Relaxed structures: Pnma GdAlO3(001) on C2/m SrBi2O4(100)

2 cells of GdAlO3(001) on 3 of SrBi2O4(100), with [010] along [011]; the film is strained by +1.0% and −0.5% in the plane and −0.2% along its normal. The learned potential PET-MAD placed the film on the substrate, for up to three pairs of terminations. DFT then relaxed up to 6 Å on each side of the interface, with the rest of the substrate held and the rest of the film rigid, and the same atoms of each slab alone.

The interface (28 Al, 24 Bi, 28 Gd, 132 O and 12 Sr atoms), relaxed in r2SCAN+rVV10:
224
Lattice="4.3374 6.0357 0 -8.6748 6.0357 0 0 0 50.4" pbc="T T F"
Bi -2.168 3.102 7.272
Bi 2.169 3.102 7.272
Bi -2.168 9.137 7.272
O -4.334 3.734 7.57
O 0.003 3.734 7.57
O -6.504 5.21 7.616
O -2.167 5.21 7.616
O 2.171 5.21 7.616
O -4.334 9.77 7.57
Bi -4.338 5.894 7.697
Bi -0.001 5.894 7.697
Bi -4.338 11.93 7.697
O -2.166 2.382 9.166
O -6.504 8.418 9.166
O -2.166 8.418 9.166
O -4.337 5.843 9.711
O 0.001 5.843 9.711
O -4.337 11.879 9.711
Sr -4.336 3.428 10.33
Sr 0.001 3.428 10.33
Sr -4.336 9.464 10.33
Sr -6.505 6.593 10.852
Sr -2.167 6.593 10.852
Sr 2.17 6.593 10.852
O -2.169 4.189 11.48
O 2.169 4.189 11.48
O -2.169 10.224 11.48
O 0 1.597 12.02
O -4.337 7.633 12.02
O 0 7.633 12.02
Bi -2.169 4.112 13.495
Bi 2.169 4.112 13.495
Bi -2.169 10.148 13.495
O -4.337 4.797 13.641
O 0 4.797 13.641
O -6.506 6.28 13.648
O -2.169 6.28 13.648
O 2.169 6.28 13.648
O -4.337 10.832 13.641
Bi 0 0.891 13.934
Bi -4.337 6.927 13.934
Bi 0 6.927 13.934
Bi -4.337 3.786 16.823
Bi 0 3.786 16.823
Bi -4.337 9.822 16.823
O -2.169 4.433 17.109
O 2.169 4.433 17.109
O -4.337 5.916 17.116
O 0 5.916 17.116
O -2.169 10.468 17.109
O -4.337 11.951 17.116
Bi -6.506 6.6 17.262
Bi -2.169 6.6 17.262
Bi 2.169 6.6 17.262
O -4.337 3.08 18.737
O 0 3.08 18.737
O -4.337 9.115 18.737
O -6.525 6.486 19.268
O -2.199 6.547 19.27
O 2.211 6.508 19.27
Sr -2.197 4.133 19.936
Sr -2.141 10.073 19.892
Sr 2.166 4.147 19.962
Sr 0.009 7.264 20.343
Sr 0.011 1.202 20.421
Sr -4.376 7.256 20.386
O -4.415 4.88 20.999
O -0.045 4.939 21.042
O -4.141 10.848 21.191
O -2.396 2.292 21.632
O -6.572 8.292 21.565
O -1.85 8.289 21.722
O 2.157 5.512 22.813
O -4.392 6.974 22.916
Bi 0 4.615 23.048
Bi -4.298 4.774 23.012
O 0.026 1.014 23.113
O -2.159 5.344 23.052
Bi -4.376 10.951 23.189
Bi 2.145 7.519 23.518
Bi -6.452 7.716 23.512
Bi -2.223 7.466 23.571
O -6.509 5.59 23.922
O 0.025 6.537 24.197
O -3.982 6.527 25.737
O 0.398 3.507 25.787
O 2.487 6.255 25.789
O -2.003 9.289 25.76
Gd -5.968 5.435 26.197
O 0.628 0.909 26.38
O -3.897 4.013 26.402
Gd 0.433 5.64 26.458
Gd -1.344 2.301 26.784
Al 1.548 2.51 26.812
Al -2.902 5.505 26.806
Al 3.76 5.532 26.833
Gd -3.822 8.485 26.792
Al -0.654 8.631 26.807
O -1.541 6.909 26.918
O -5.745 9.851 26.913
O -1.631 4.401 27.711
O -5.918 7.389 27.74
O 0.866 7.822 27.68
O -3.433 10.821 27.73
O 0.569 2.829 28.303
O 3.1 6.32 28.319
O -3.678 5.945 28.354
O -1.306 9.219 28.366
O 0.651 5.402 28.842
O -3.737 8.451 29.008
Gd -3.61 3.826 29.233
Al -0.528 3.991 29.285
Gd -7.86 6.8 29.257
Al -4.872 6.954 29.315
Al 1.614 6.962 29.291
Al -2.68 9.992 29.323
Gd 2.537 4.085 29.375
Gd -1.806 7.095 29.366
O -1.72 2.518 29.638
O -6.001 5.495 29.702
O -1.596 5.054 30.406
O 0.215 7.599 30.385
O -5.971 8.062 30.401
O -4.123 10.652 30.387
O 0.575 3.578 30.812
O 2.357 6.082 30.828
O -3.78 6.582 30.852
O -1.974 9.115 30.867
O 0.452 1.002 31.515
O -3.886 4.02 31.515
Al 1.641 2.447 31.91
Al -2.696 5.465 31.91
Al 3.81 5.465 31.909
Gd 0.342 5.609 31.861
Al -0.527 8.483 31.909
Gd -3.996 8.627 31.861
Gd -1.396 2.302 31.962
Gd -5.734 5.32 31.962
O -1.506 6.91 32.306
O -5.844 9.928 32.306
O -1.604 4.351 33.006
O -5.941 7.368 33.006
O 0.946 7.832 32.983
O -3.391 10.85 32.983
O 0.566 2.842 33.418
O -3.772 5.86 33.418
O 3.115 6.322 33.44
O -1.223 9.34 33.44
O 0.662 5.402 34.118
O -3.676 8.42 34.118
Gd -3.566 3.811 34.462
Al -0.528 3.957 34.514
Gd -7.904 6.829 34.462
Al -4.865 6.974 34.514
Al 1.641 6.974 34.514
Al -2.697 9.992 34.514
Gd 2.509 4.1 34.562
Gd -1.829 7.118 34.562
O -1.717 2.511 34.908
O -6.055 5.529 34.908
O -1.621 5.069 35.608
O 0.166 7.625 35.584
O -5.958 8.087 35.608
O -4.171 10.643 35.584
O 0.548 3.561 36.02
O 2.335 6.117 36.043
O -3.79 6.579 36.02
O -2.002 9.134 36.043
O 0.452 1.002 36.72
O -3.886 4.02 36.72
Al 1.641 2.447 37.114
Al -2.696 5.465 37.114
Al 3.81 5.465 37.114
Gd 0.342 5.609 37.066
Al -0.527 8.483 37.114
Gd -3.996 8.627 37.066
Gd -1.396 2.302 37.167
Gd -5.734 5.32 37.167
O -1.506 6.91 37.51
O -5.844 9.928 37.51
O -1.613 4.311 38.163
O -5.95 7.329 38.163
O 0.949 7.861 38.152
O -3.388 10.879 38.152
O 0.545 2.819 38.623
O -3.792 5.837 38.623
O 3.1 6.36 38.634
O -1.237 9.378 38.634
O 0.664 5.394 39.277
O -3.673 8.412 39.277
Gd -3.579 3.817 39.624
Gd -7.916 6.835 39.624
Al -0.523 3.952 39.704
Al -4.861 6.97 39.704
Al 1.645 6.976 39.698
Al -2.692 9.994 39.698
Gd 2.492 4.127 39.779
Gd -1.845 7.145 39.779
O -1.728 2.529 40.128
O -6.065 5.547 40.128
O 0.184 7.657 40.644
O -4.153 10.675 40.644
O -1.651 5.085 40.652
O -5.988 8.103 40.652
O 0.556 3.55 41.253
O 2.381 6.116 41.263
O -3.781 6.568 41.253
O -1.956 9.134 41.263
O 0.379 1.061 42.105
O -3.959 4.079 42.105
Al -2.558 5.422 42.192
Al -6.896 8.44 42.192
Al -0.445 8.369 42.192
Al -4.782 11.387 42.192
Gd -1.563 2.376 42.344
Gd -5.901 5.394 42.344
Gd 0.343 5.593 42.378
Gd -3.995 8.611 42.378
O 2.744 3.945 42.602
O -1.594 6.963 42.602
O -1.397 4.381 43.167
O -5.735 7.399 43.167
O 0.918 7.62 43.172
O -3.419 10.638 43.172

The strained slab of Pnma GdAlO3(001) alone (28 Al, 28 Gd and 84 O atoms), relaxed in r2SCAN+rVV10:
140
Lattice="4.3374 6.0357 0 -8.6748 6.0357 0 0 0 30.72" pbc="T T F"
O 0.286 3.526 6.629
O 2.356 6.396 6.631
O -4.052 6.544 6.629
O -1.981 9.414 6.631
O -3.685 3.902 7.167
O -8.023 6.92 7.167
Gd -1.538 2.425 7.428
Gd -5.875 5.443 7.428
Gd 0.498 5.545 7.493
Gd -3.839 8.563 7.493
Al 1.453 2.514 7.606
Al -2.885 5.532 7.607
Al 3.7 5.634 7.61
Al -0.637 8.651 7.61
O -1.496 6.911 7.674
O -5.834 9.929 7.674
O -1.63 4.47 8.63
O -5.967 7.488 8.63
O 0.812 7.839 8.621
O -3.525 10.857 8.62
O 0.545 2.876 9.131
O -3.793 5.894 9.131
O 3.049 6.341 9.144
O -1.288 9.358 9.144
O 0.645 5.415 9.749
O -3.692 8.433 9.749
Gd -3.596 3.834 10.102
Gd -7.933 6.852 10.102
Al -0.544 3.981 10.152
Gd 2.553 4.082 10.169
Al -4.881 6.999 10.152
Al 1.624 6.992 10.158
Gd -1.784 7.1 10.169
Al -2.713 10.01 10.158
O -1.717 2.529 10.531
O -6.055 5.547 10.531
O 0.196 7.615 11.243
O -4.142 10.632 11.243
O -1.607 5.084 11.259
O -5.945 8.101 11.259
O 0.565 3.58 11.664
O 2.361 6.105 11.678
O -3.773 6.598 11.664
O -1.976 9.123 11.678
O 0.444 1.018 12.363
O -3.893 4.036 12.363
Gd 0.334 5.625 12.71
Gd -4.003 8.643 12.71
Gd -1.404 2.319 12.81
Al 1.634 2.464 12.758
Gd -5.741 5.336 12.81
Al -2.704 5.481 12.758
Al 3.802 5.481 12.757
Al -0.535 8.499 12.757
O -1.514 6.926 13.154
O -5.851 9.944 13.154
O 0.939 7.848 13.831
O -3.398 10.866 13.831
O -1.611 4.367 13.855
O -5.949 7.385 13.855
O 0.558 2.859 14.266
O -3.779 5.876 14.266
O 3.107 6.339 14.288
O -1.23 9.356 14.288
O 0.654 5.418 14.966
O -3.683 8.436 14.966
Gd -3.574 3.827 15.31
Gd -7.911 6.845 15.31
Al -0.536 3.973 15.362
Gd 2.501 4.117 15.41
Al -4.873 6.991 15.362
Al 1.633 6.991 15.362
Gd -1.836 7.134 15.41
Al -2.704 10.008 15.362
O -1.725 2.527 15.757
O -6.062 5.545 15.757
O 0.159 7.642 16.433
O -4.179 10.66 16.433
O -1.628 5.086 16.456
O -5.966 8.104 16.456
O 0.54 3.577 16.868
O 2.328 6.133 16.891
O -3.797 6.595 16.868
O -2.01 9.151 16.891
O 0.444 1.018 17.568
O -3.893 4.036 17.568
Gd 0.334 5.625 17.914
Gd -4.003 8.643 17.914
Gd -1.404 2.319 18.015
Al 1.634 2.464 17.962
Gd -5.741 5.336 18.015
Al -2.704 5.481 17.962
Al 3.802 5.481 17.962
Al -0.535 8.499 17.962
O -1.514 6.926 18.359
O -5.851 9.944 18.359
O -1.621 4.327 19.011
O -5.958 7.345 19.011
O 0.942 7.877 19
O -3.396 10.895 19
O 0.537 2.835 19.471
O -3.8 5.853 19.471
O 3.093 6.377 19.482
O -1.245 9.394 19.482
O 0.657 5.411 20.125
O -3.68 8.429 20.125
Gd -3.586 3.834 20.472
Gd -7.924 6.852 20.472
Al 1.638 6.993 20.546
Al -2.7 10.011 20.546
Al -0.531 3.969 20.552
Gd 2.485 4.143 20.627
Al -4.868 6.986 20.552
Gd -1.853 7.161 20.627
O -1.736 2.545 20.976
O -6.073 5.563 20.976
O -1.658 5.102 21.5
O 0.177 7.673 21.492
O -5.996 8.12 21.5
O -4.161 10.691 21.492
O 0.549 3.566 22.101
O 2.374 6.133 22.111
O -3.789 6.584 22.101
O -1.964 9.151 22.111
O 0.371 1.078 22.953
O -3.966 4.095 22.953
Al -2.566 5.438 23.04
Al -0.452 8.386 23.04
Al -6.903 8.456 23.04
Al -4.789 11.403 23.04
Gd -1.571 2.393 23.192
Gd -5.908 5.411 23.192
Gd 0.335 5.609 23.226
Gd -4.002 8.627 23.226
O 2.736 3.961 23.45
O -1.601 6.979 23.45
O -1.405 4.397 24.015
O -5.742 7.415 24.015
O 0.911 7.636 24.02
O -3.427 10.654 24.02

The interface (28 Al, 24 Bi, 28 Gd, 132 O and 12 Sr atoms), relaxed in r2SCAN+rVV10:
224
Lattice="4.3374 6.0357 0 -8.6748 6.0357 0 0 0 50.4" pbc="T T F"
Bi -2.168 3.102 7.025
Bi 2.169 3.102 7.025
Bi -2.168 9.137 7.025
O -4.334 3.734 7.323
O 0.003 3.734 7.323
O -4.334 9.77 7.323
O -6.504 5.21 7.369
O -2.167 5.21 7.369
O 2.171 5.21 7.369
Bi -4.338 5.894 7.451
Bi -0.001 5.894 7.451
Bi -4.338 11.93 7.451
O -2.166 2.382 8.92
O -6.504 8.418 8.92
O -2.166 8.418 8.92
O -4.337 5.843 9.464
O 0.001 5.843 9.464
O -4.337 11.879 9.464
Sr -4.336 3.428 10.084
Sr 0.001 3.428 10.084
Sr -4.336 9.464 10.084
Sr -6.505 6.593 10.605
Sr -2.167 6.593 10.605
Sr 2.17 6.593 10.605
O -2.169 4.189 11.234
O 2.169 4.189 11.234
O -2.169 10.224 11.234
O 0 1.597 11.773
O -4.337 7.633 11.773
O 0 7.633 11.773
Bi -2.169 4.112 13.248
Bi 2.169 4.112 13.248
Bi -2.169 10.148 13.248
O -4.337 4.797 13.395
O 0 4.797 13.395
O -6.506 6.28 13.401
O -2.169 6.28 13.401
O 2.169 6.28 13.401
O -4.337 10.832 13.395
Bi 0 0.891 13.687
Bi -4.337 6.927 13.687
Bi 0 6.927 13.687
Bi -4.337 3.786 16.576
Bi 0 3.786 16.576
Bi -4.337 9.822 16.576
O -2.169 4.433 16.863
O 2.169 4.433 16.863
O -4.337 5.916 16.869
O 0 5.916 16.869
O -2.169 10.468 16.863
O -4.337 11.951 16.869
Bi -6.506 6.6 17.015
Bi -2.169 6.6 17.015
Bi 2.169 6.6 17.015
O -4.337 3.08 18.49
O 0 3.08 18.49
O -4.337 9.115 18.49
O 2.154 6.444 19.01
O -2.136 6.547 19.032
O -6.532 6.566 19.032
Sr 2.173 4.018 19.631
Sr -2.162 4.161 19.726
Sr -2.197 10.177 19.693
Sr -0.083 1.217 20.146
Sr 0.07 7.233 20.146
Sr -4.334 7.261 20.122
O -4.447 10.912 20.717
O -4.379 4.909 20.824
O 0.165 4.806 20.905
O -2.176 2.227 21.225
O -2.531 8.432 21.484
O -6.156 8.357 21.581
O -6.49 5.407 22.633
O -2.239 5.53 22.583
O -0.052 0.882 22.736
Bi -4.284 10.742 22.708
Bi -4.389 4.648 22.839
O -0.033 7.047 22.779
Bi -0.071 4.914 22.908
Bi -2.129 1.698 23.237
Bi -6.59 7.449 23.347
Bi -2.177 7.535 23.294
O 2.112 5.573 23.618
O -4.325 6.6 23.958
O -0.921 1.587 25.606
O -5.514 4.303 25.65
O -6.221 9.24 25.562
O -1.742 6.09 25.67
Gd 2.517 5.516 25.883
O 0.762 7.271 25.997
O -4.042 10.528 26.114
Gd -3.954 5.868 26.167
Gd -1.175 8.299 26.6
Al -4.832 8.99 26.612
Gd 0.794 2.334 26.732
Al -2.301 2.159 26.791
Al -6.843 5.088 26.775
O -6.085 6.729 26.845
Al -0.761 5.284 26.856
O -3.479 7.936 27.042
O -1.537 3.717 27.094
O 0.873 4.743 27.374
O 2.684 7.077 27.996
O -1.773 10.087 28.041
O -3.747 2.691 28.201
O -7.939 5.755 28.347
O -1.221 6.2 28.315
O -5.585 9.111 28.263
O -3.718 5.351 28.804
O 0.677 2.268 28.979
Al -0.462 0.691 29.332
Al -4.836 3.779 29.306
Gd 0.832 6.66 29.291
Gd -6.067 6.845 29.272
Al 1.757 3.729 29.415
Gd -1.806 3.852 29.399
Al -2.604 6.727 29.443
Gd -3.599 9.737 29.352
O 2.708 5.26 29.779
O -1.689 8.301 29.774
O 0.259 4.425 30.374
O -4.068 7.42 30.389
O -1.556 1.838 30.482
O -5.857 4.872 30.497
O -3.701 3.376 30.81
O -1.928 5.835 30.887
O -8.065 6.376 30.882
O -6.237 8.893 30.891
O 0.505 6.839 31.567
O -3.833 9.857 31.567
Gd 0.394 2.393 31.914
Gd -3.943 5.41 31.914
Al -2.643 2.249 31.962
Gd 2.994 5.122 32.015
Al -6.981 5.267 31.962
Al -0.475 5.266 31.962
Gd -1.343 8.139 32.015
Al -4.812 8.284 31.962
O -1.453 3.694 32.358
O -5.791 6.711 32.358
O 0.999 4.615 33.035
O -3.338 7.633 33.035
O -1.551 1.134 33.059
O -5.888 4.152 33.059
O -3.719 2.644 33.47
O -8.056 5.662 33.47
O -1.17 6.124 33.492
O -5.507 9.142 33.492
O 0.715 2.186 34.171
O -3.623 5.203 34.171
Gd 0.824 6.631 34.514
Gd -3.513 9.648 34.514
Al -0.475 0.74 34.566
Al -4.812 3.758 34.566
Al 1.694 3.758 34.567
Gd -1.776 3.902 34.615
Al -2.643 6.776 34.567
Gd -6.113 6.92 34.615
O 2.673 5.33 34.961
O -1.664 8.348 34.961
O 0.219 4.409 35.637
O -4.118 7.427 35.637
O -1.568 1.853 35.66
O -5.905 4.871 35.66
O -3.737 3.363 36.073
O -1.949 5.918 36.095
O -8.074 6.38 36.073
O -6.287 8.936 36.095
O 0.505 6.839 36.772
O -3.833 9.857 36.772
Gd 0.394 2.393 37.118
Gd -3.943 5.41 37.118
Al -2.643 2.249 37.167
Gd 2.994 5.122 37.219
Al -6.981 5.267 37.167
Al -0.475 5.266 37.166
Gd -1.343 8.139 37.219
Al -4.812 8.284 37.166
O -1.453 3.694 37.563
O -5.791 6.711 37.563
O 1.012 4.653 38.211
O -3.325 7.671 38.211
O -1.596 1.135 38.294
O -5.934 4.152 38.294
O 0.556 8.645 38.61
O -3.782 11.663 38.61
O -1.176 6.123 38.723
O -5.513 9.141 38.723
O 0.697 2.223 39.298
O -3.641 5.24 39.298
Al -0.464 0.741 39.748
Al 1.698 3.746 39.748
Al -4.801 3.759 39.748
Gd 0.814 6.642 39.737
Al -2.64 6.763 39.748
Gd -3.523 9.66 39.737
Gd -1.722 3.862 39.805
Gd -6.06 6.88 39.805
O 2.706 5.296 40.188
O -1.631 8.314 40.188
O 0.258 4.439 40.732
O -4.079 7.457 40.732
O -1.516 1.752 41.002
O -3.553 3.42 41.003
O -5.853 4.77 41.002
O -7.89 6.438 41.003
O -1.889 5.878 41.44
O -6.227 8.896 41.44
O 0.531 6.844 42.169
O -3.806 9.862 42.169
Al -2.893 2.482 42.348
Al -0.388 5.066 42.311
Al -7.231 5.5 42.348
Al -4.726 8.084 42.311
Gd 2.774 5.102 42.415
Gd -1.564 8.12 42.415
Gd 0.386 2.25 42.477
Gd -3.951 5.268 42.477
O -1.502 3.595 42.784
O -5.84 6.613 42.784
O 0.954 4.36 43.3
O -3.384 7.378 43.3
O 0.07 0.218 43.38
O -4.268 3.236 43.38

The strained slab of Pnma GdAlO3(001) alone (28 Al, 28 Gd and 84 O atoms), relaxed in r2SCAN+rVV10:
140
Lattice="4.3374 6.0357 0 -8.6748 6.0357 0 0 0 30.72" pbc="T T F"
O -1.095 1.27 6.513
O -5.433 4.288 6.513
O -1.929 6.187 6.564
O -6.266 9.205 6.564
O 0.55 6.881 7.153
O -3.788 9.898 7.153
Gd 2.908 5.26 7.431
Gd -1.43 8.278 7.431
Al -2.437 2.032 7.527
Gd 0.623 2.312 7.503
Al -6.774 5.049 7.527
Gd -3.715 5.33 7.503
Al -0.606 5.45 7.564
Al -4.944 8.468 7.564
O -1.564 3.725 7.684
O -5.901 6.743 7.684
O 0.862 4.624 8.492
O -3.475 7.642 8.492
O -3.845 2.821 8.785
O -8.183 5.839 8.785
O 2.559 7.247 8.947
O -1.778 10.265 8.947
O -1.281 6.077 9.13
O -5.618 9.095 9.13
O 0.632 2.228 9.771
O -3.705 5.246 9.771
Gd -1.75 3.827 10.136
Gd 0.693 6.69 10.098
Gd -6.087 6.845 10.136
Gd -3.645 9.708 10.098
Al -0.515 0.744 10.156
Al -4.853 3.762 10.156
Al 1.662 3.759 10.159
Al -2.675 6.777 10.16
O 2.701 5.275 10.536
O -1.636 8.293 10.536
O 0.23 4.416 11.205
O -4.107 7.434 11.205
O -1.501 1.836 11.353
O -5.838 4.854 11.353
O -3.679 3.302 11.562
O -8.017 6.319 11.562
O -1.943 5.881 11.682
O -6.281 8.899 11.682
O 0.488 6.829 12.362
O -3.849 9.847 12.362
Gd 0.378 2.382 12.708
Gd -3.959 5.4 12.708
Al -2.66 2.239 12.757
Gd 2.978 5.112 12.809
Al -6.997 5.256 12.757
Al -0.491 5.256 12.756
Gd -1.36 8.129 12.809
Al -4.828 8.274 12.756
O -1.47 3.683 13.153
O -5.807 6.701 13.153
O 0.983 4.605 13.83
O -3.355 7.623 13.83
O -1.567 1.124 13.853
O -5.905 4.142 13.853
O -3.735 2.634 14.265
O -8.073 5.651 14.265
O -1.186 6.114 14.286
O -5.524 9.131 14.286
O 0.698 2.175 14.965
O -3.639 5.193 14.965
Gd 0.808 6.62 15.309
Gd -3.53 9.638 15.309
Al -0.492 0.73 15.36
Al -4.829 3.748 15.36
Al 1.677 3.748 15.361
Gd -1.792 3.892 15.409
Al -2.66 6.766 15.361
Gd -6.13 6.909 15.409
O 2.657 5.32 15.755
O -1.681 8.338 15.755
O 0.203 4.399 16.431
O -4.135 7.417 16.431
O -1.585 1.843 16.455
O -5.922 4.861 16.455
O -3.753 3.352 16.867
O -1.966 5.908 16.89
O -8.091 6.37 16.867
O -6.303 8.926 16.89
O 0.488 6.829 17.566
O -3.849 9.847 17.566
Gd 0.378 2.382 17.912
Gd -3.959 5.4 17.912
Al -2.66 2.239 17.961
Gd 2.978 5.112 18.013
Al -6.997 5.256 17.961
Al -0.491 5.256 17.96
Gd -1.36 8.129 18.013
Al -4.828 8.274 17.96
O -1.47 3.683 18.357
O -5.807 6.701 18.357
O 0.996 4.643 19.005
O -3.342 7.661 19.005
O -1.613 1.124 19.089
O -5.95 4.142 19.089
O 0.539 8.635 19.404
O -3.798 11.653 19.404
O -1.193 6.113 19.518
O -5.53 9.13 19.518
O 0.68 2.212 20.093
O -3.657 5.23 20.093
Al -0.48 0.731 20.542
Al -4.818 3.749 20.542
Al 1.681 3.735 20.542
Gd 0.797 6.632 20.531
Al -2.656 6.753 20.542
Gd -3.54 9.65 20.531
Gd -1.739 3.852 20.599
Gd -6.076 6.87 20.599
O 2.69 5.286 20.982
O -1.648 8.303 20.982
O 0.241 4.429 21.527
O -4.096 7.446 21.527
O -1.533 1.742 21.797
O -3.569 3.409 21.797
O -5.87 4.76 21.797
O -7.907 6.427 21.797
O -1.906 5.868 22.234
O -6.243 8.886 22.234
O 0.515 6.834 22.963
O -3.823 9.852 22.963
Al -2.91 2.472 23.142
Al -0.405 5.056 23.105
Al -7.247 5.49 23.142
Al -4.742 8.073 23.105
Gd 2.757 5.092 23.209
Gd -1.58 8.11 23.209
Gd 0.37 2.24 23.271
Gd -3.968 5.258 23.271
O -1.519 3.585 23.578
O -5.856 6.603 23.578
O 0.937 4.35 24.094
O -3.4 7.368 24.094
O 0.053 0.208 24.174
O -4.284 3.226 24.174
